Relaxed structures from a DFT study of these cases:
- pseudomorphic Pd on bare θ-TaN(0001), ending in Ta
- Pd (Fm-3m)

They can include metastable forms and reference structures, such as a clean host or a free molecule. Learned potentials proposed many of the starting structures, and made any amorphous part.

Whole layers (N3PdTa4, net moment 0.3 μB), relaxed in r2SCAN+rVV10 with the first 3 atoms held:
8
Lattice="2.5375 -1.465 0 0 2.93 0 0 0 30.6" pbc="T T F"
Ta 0 0 2
N 0.846 1.465 3.44
Ta 0 0 4.88
N 0.846 1.465 6.328
Ta 0 0 7.768
N 0.846 1.465 9.188
Ta 0 0 10.661
Pd 1.691 0 12.796

Whole layers (N3PdTa4, net moment 0.3 μB), relaxed in r2SCAN+rVV10 with the first 3 atoms held:
8
Lattice="2.5375 -1.465 0 0 2.93 0 0 0 30.6" pbc="T T F"
Ta 0 0 2
N 0.846 1.465 3.44
Ta 0 0 4.88
N 0.846 1.465 6.323
Ta 0 0 7.767
N 0.846 1.465 9.185
Ta 0 0 10.673
Pd 0 0 13.07

Whole layers (N3PdTa4, net moment 0.3 μB), relaxed in r2SCAN+rVV10 with the first 3 atoms held:
8
Lattice="2.5375 -1.465 0 0 2.93 0 0 0 30.6" pbc="T T F"
Ta 0 0 2
N 0.846 1.465 3.44
Ta 0 0 4.88
N 0.846 1.465 6.324
Ta 0 0 7.766
N 0.846 1.465 9.19
Ta 2.537 -1.464 10.658
Pd 0.845 1.466 12.74

Whole layers (N3PdTa4), relaxed in PBEsol with the first 3 atoms held:
8
Lattice="2.5375 -1.465 0 0 2.93 0 0 0 30.6" pbc="T T F"
Ta 0 0 2
N 0.846 1.465 3.44
Ta 0 0 4.88
N 0.846 1.465 6.316
Ta 0 0 7.755
N 0.846 1.465 9.169
Ta 0 0 10.634
Pd 0.846 1.465 12.702

Whole layers (N3PdTa4), relaxed in rev-vdW-DF2 with the first 3 atoms held:
8
Lattice="2.5375 -1.465 0 0 2.93 0 0 0 30.6" pbc="T T F"
Ta 0 0 2
N 0.846 1.465 3.44
Ta 0 0 4.88
N 0.846 1.465 6.329
Ta 0 0 7.779
N 0.846 1.465 9.207
Ta 0 0 10.684
Pd 0.846 1.465 12.784

Whole layers (N3PdTa4), relaxed in RPBE with the first 3 atoms held:
8
Lattice="2.5375 -1.465 0 0 2.93 0 0 0 30.6" pbc="T T F"
Ta 0 0 2
N 0.846 1.465 3.44
Ta 0 0 4.88
N 0.846 1.465 6.346
Ta 0 0 7.811
N 0.846 1.465 9.256
Ta 0 0 10.747
Pd 0.846 1.465 12.891

Whole layers (N3Pd2Ta4, net moment 0.3 μB), relaxed in r2SCAN+rVV10 with the first 3 atoms held:
9
Lattice="2.5375 -1.465 0 0 2.93 0 0 0 30.6" pbc="T T F"
Ta 0 0 2
N 0.846 1.465 3.44
Ta 0 0 4.88
N 0.846 1.465 6.317
Ta 0 0 7.768
N 0.846 1.465 9.178
Ta 0 0 10.654
Pd 0.846 1.465 12.764
Pd 1.692 0 14.997

Whole layers (N3Pd2Ta4, net moment 0.3 μB), relaxed in r2SCAN+rVV10 with the first 3 atoms held:
9
Lattice="2.5375 -1.465 0 0 2.93 0 0 0 30.6" pbc="T T F"
Ta 0 0 2
N 0.846 1.465 3.44
Ta 0 0 4.88
N 0.846 1.465 6.325
Ta 0 0 7.768
N 0.846 1.465 9.183
Ta 0 0 10.654
Pd 1.692 0 12.82
Pd 2.537 -1.464 15.017

Whole layers (N3Pd2Ta4, net moment 0.3 μB), relaxed in r2SCAN+rVV10 with the first 3 atoms held:
9
Lattice="2.5375 -1.465 0 0 2.93 0 0 0 30.6" pbc="T T F"
Ta 0 0 2
N 0.846 1.465 3.44
Ta 0 0 4.88
N 0.846 1.465 6.321
Ta 0 0 7.768
N 0.846 1.465 9.18
Ta 0 0 10.671
Pd 0 0 13.083
Pd 0.846 1.465 15.273

Whole layers (N3Pd2Ta4, net moment 0.3 μB), relaxed in r2SCAN+rVV10 with the first 3 atoms held:
9
Lattice="2.5375 -1.465 0 0 2.93 0 0 0 30.6" pbc="T T F"
Ta 0 0 2
N 0.846 1.465 3.44
Ta 0 0 4.88
N 0.846 1.465 6.317
Ta 0 0 7.768
N 0.846 1.465 9.178
Ta 0 0 10.653
Pd 0.846 1.465 12.76
Pd 0 0 14.976

Whole layers (N3Pd2Ta4, net moment 0.3 μB), relaxed in r2SCAN+rVV10 with the first 3 atoms held:
9
Lattice="2.5375 -1.465 0 0 2.93 0 0 0 30.6" pbc="T T F"
Ta 0 0 2
N 0.846 1.465 3.44
Ta 0 0 4.88
N 0.846 1.465 6.324
Ta 0.001 2.929 7.768
N 0.847 1.464 9.181
Ta 0.001 2.929 10.655
Pd 1.695 -0.005 12.825
Pd 0.849 1.459 15.044

Whole layers (N3Pd2Ta4), relaxed in PBEsol with the first 3 atoms held:
9
Lattice="2.5375 -1.465 0 0 2.93 0 0 0 30.6" pbc="T T F"
Ta 0 0 2
N 0.846 1.465 3.44
Ta 0 0 4.88
N 0.846 1.465 6.311
Ta 0 0 7.757
N 0.846 1.465 9.161
Ta 0 0 10.63
Pd 0.846 1.465 12.725
Pd 0 0 14.918

Whole layers (N3Pd2Ta4), relaxed in rev-vdW-DF2 with the first 3 atoms held:
9
Lattice="2.5375 -1.465 0 0 2.93 0 0 0 30.6" pbc="T T F"
Ta 0 0 2
N 0.846 1.465 3.44
Ta 0 0 4.88
N 0.846 1.465 6.324
Ta 0 0 7.781
N 0.846 1.465 9.198
Ta 0 0 10.679
Pd 0.846 1.465 12.799
Pd 0 0 15.04

Whole layers (N3Pd2Ta4), relaxed in RPBE with the first 3 atoms held:
9
Lattice="2.5375 -1.465 0 0 2.93 0 0 0 30.6" pbc="T T F"
Ta 0 0 2
N 0.846 1.465 3.44
Ta 0 0 4.88
N 0.846 1.465 6.34
Ta 0 0 7.812
N 0.846 1.465 9.246
Ta 0 0 10.741
Pd 0.846 1.465 12.904
Pd 0 0 15.216

Whole layers (N3Pd3Ta4, net moment 0.7 μB), relaxed in r2SCAN+rVV10 with the first 3 atoms held:
10
Lattice="2.5375 -1.465 0 0 2.93 0 0 0 30.6" pbc="T T F"
Ta 0 0 2
N 0.846 1.465 3.44
Ta 0 0 4.88
N 0.846 1.465 6.32
Ta 0 0 7.768
N 0.846 1.465 9.182
Ta 0 0 10.654
Pd 0.846 1.465 12.771
Pd 0 0 14.979
Pd 0.846 1.465 17.121

Whole layers (N3Pd3Ta4, net moment 0.8 μB), relaxed in r2SCAN+rVV10 with the first 3 atoms held:
10
Lattice="2.5375 -1.465 0 0 2.93 0 0 0 30.6" pbc="T T F"
Ta 0 0 2
N 0.846 1.465 3.44
Ta 0 0 4.88
N 0.846 1.465 6.319
Ta 0 0 7.768
N 0.846 1.465 9.181
Ta 0 2.929 10.652
Pd 0.846 1.464 12.773
Pd 0.001 2.928 14.985
Pd 1.693 -0.002 17.125

Whole layers (N3Pd3Ta4, net moment 0.8 μB), relaxed in r2SCAN+rVV10 with the first 3 atoms held:
10
Lattice="2.5375 -1.465 0 0 2.93 0 0 0 30.6" pbc="T T F"
Ta 0 0 2
N 0.846 1.465 3.44
Ta 0 0 4.88
N 0.846 1.465 6.32
Ta 0 0 7.767
N 0.846 1.465 9.182
Ta 0 0 10.654
Pd 0.846 1.465 12.775
Pd 1.693 -0.002 15.004
Pd 0.848 1.462 17.146

Whole layers (N3Pd3Ta4, net moment 0.8 μB), relaxed in r2SCAN+rVV10 with the first 3 atoms held:
10
Lattice="2.5375 -1.465 0 0 2.93 0 0 0 30.6" pbc="T T F"
Ta 0 0 2
N 0.846 1.465 3.44
Ta 0 0 4.88
N 0.846 1.465 6.326
Ta 0 0 7.768
N 0.846 1.465 9.182
Ta 0 0 10.655
Pd 1.692 0 12.827
Pd 2.535 -1.461 15.019
Pd 0.844 1.468 17.156

Whole layers (N3Pd3Ta4, net moment 0.8 μB), relaxed in r2SCAN+rVV10 with the first 3 atoms held:
10
Lattice="2.5375 -1.465 0 0 2.93 0 0 0 30.6" pbc="T T F"
Ta 0 0 2
N 0.846 1.465 3.44
Ta 0 0 4.88
N 0.846 1.465 6.327
Ta 0 0 7.769
N 0.846 1.465 9.184
Ta 0 0 10.657
Pd 1.692 0 12.83
Pd 0.846 1.465 15.043
Pd 1.692 0 17.182

Whole layers (N3Pd3Ta4, net moment 0.9 μB), relaxed in r2SCAN+rVV10 with the first 3 atoms held:
10
Lattice="2.5375 -1.465 0 0 2.93 0 0 0 30.6" pbc="T T F"
Ta 0 0 2
N 0.846 1.465 3.44
Ta 0 0 4.88
N 0.846 1.465 6.326
Ta 0 0 7.768
N 0.846 1.465 9.183
Ta 0 0 10.656
Pd 1.694 -0.003 12.833
Pd 0.847 1.463 15.048
Pd 2.536 -1.463 17.186

Whole layers (N3Pd3Ta4, net moment 0.2 μB), relaxed in r2SCAN+rVV10 with the first 3 atoms held:
10
Lattice="2.5375 -1.465 0 0 2.93 0 0 0 30.6" pbc="T T F"
Ta 0 0 2
N 0.846 1.465 3.44
Ta 0 0 4.88
N 0.847 1.465 6.32
Ta 0.001 0 7.768
N 0.848 1.465 9.182
Ta 0.003 0 10.654
Pd 0.85 1.465 12.78
Pd 1.687 0 15.012
Pd 2.535 1.465 17.15

Whole layers (N3Pd3Ta4, net moment 0.8 μB), relaxed in r2SCAN+rVV10 with the first 3 atoms held:
10
Lattice="2.5375 -1.465 0 0 2.93 0 0 0 30.6" pbc="T T F"
Ta 0 0 2
N 0.846 1.465 3.44
Ta 0 0 4.88
N 0.846 1.465 6.327
Ta 0 0 7.768
N 0.846 1.465 9.184
Ta 2.537 -1.465 10.655
Pd 1.69 0 12.821
Pd 2.535 1.465 15.011
Pd 1.69 0 17.143

Whole layers (N3Pd3Ta4, net moment 0.8 μB), relaxed in r2SCAN+rVV10 with the first 3 atoms held:
10
Lattice="2.5375 -1.465 0 0 2.93 0 0 0 30.6" pbc="T T F"
Ta 0 0 2
N 0.846 1.465 3.44
Ta 0 0 4.88
N 0.846 1.465 6.32
Ta 0 0 7.767
N 0.846 1.464 9.182
Ta 0 2.929 10.653
Pd 0.847 1.463 12.779
Pd 1.692 -0.001 15.01
Pd 0.002 2.928 17.149

Whole layers (N3Pd3Ta4), relaxed in PBEsol with the first 3 atoms held:
10
Lattice="2.5375 -1.465 0 0 2.93 0 0 0 30.6" pbc="T T F"
Ta 0 0 2
N 0.846 1.465 3.44
Ta 0 0 4.88
N 0.846 1.465 6.312
Ta 0 0 7.756
N 0.846 1.465 9.163
Ta 0 0 10.628
Pd 0.846 1.465 12.737
Pd 0 0 14.93
Pd 1.692 0 17.048

Whole layers (N3Pd3Ta4), relaxed in rev-vdW-DF2 with the first 3 atoms held:
10
Lattice="2.5375 -1.465 0 0 2.93 0 0 0 30.6" pbc="T T F"
Ta 0 0 2
N 0.846 1.465 3.44
Ta 0 0 4.88
N 0.846 1.465 6.325
Ta 0 0 7.781
N 0.846 1.465 9.2
Ta 0 0 10.678
Pd 0.846 1.465 12.812
Pd 0 0 15.048
Pd 1.692 0 17.219

Whole layers (N3Pd3Ta4), relaxed in RPBE with the first 3 atoms held:
10
Lattice="2.5375 -1.465 0 0 2.93 0 0 0 30.6" pbc="T T F"
Ta 0 0 2
N 0.846 1.465 3.44
Ta 0 0 4.88
N 0.846 1.465 6.341
Ta 0 0 7.812
N 0.846 1.465 9.249
Ta 0 0 10.74
Pd 0.846 1.465 12.915
Pd 0 0 15.224
Pd 1.692 0 17.468
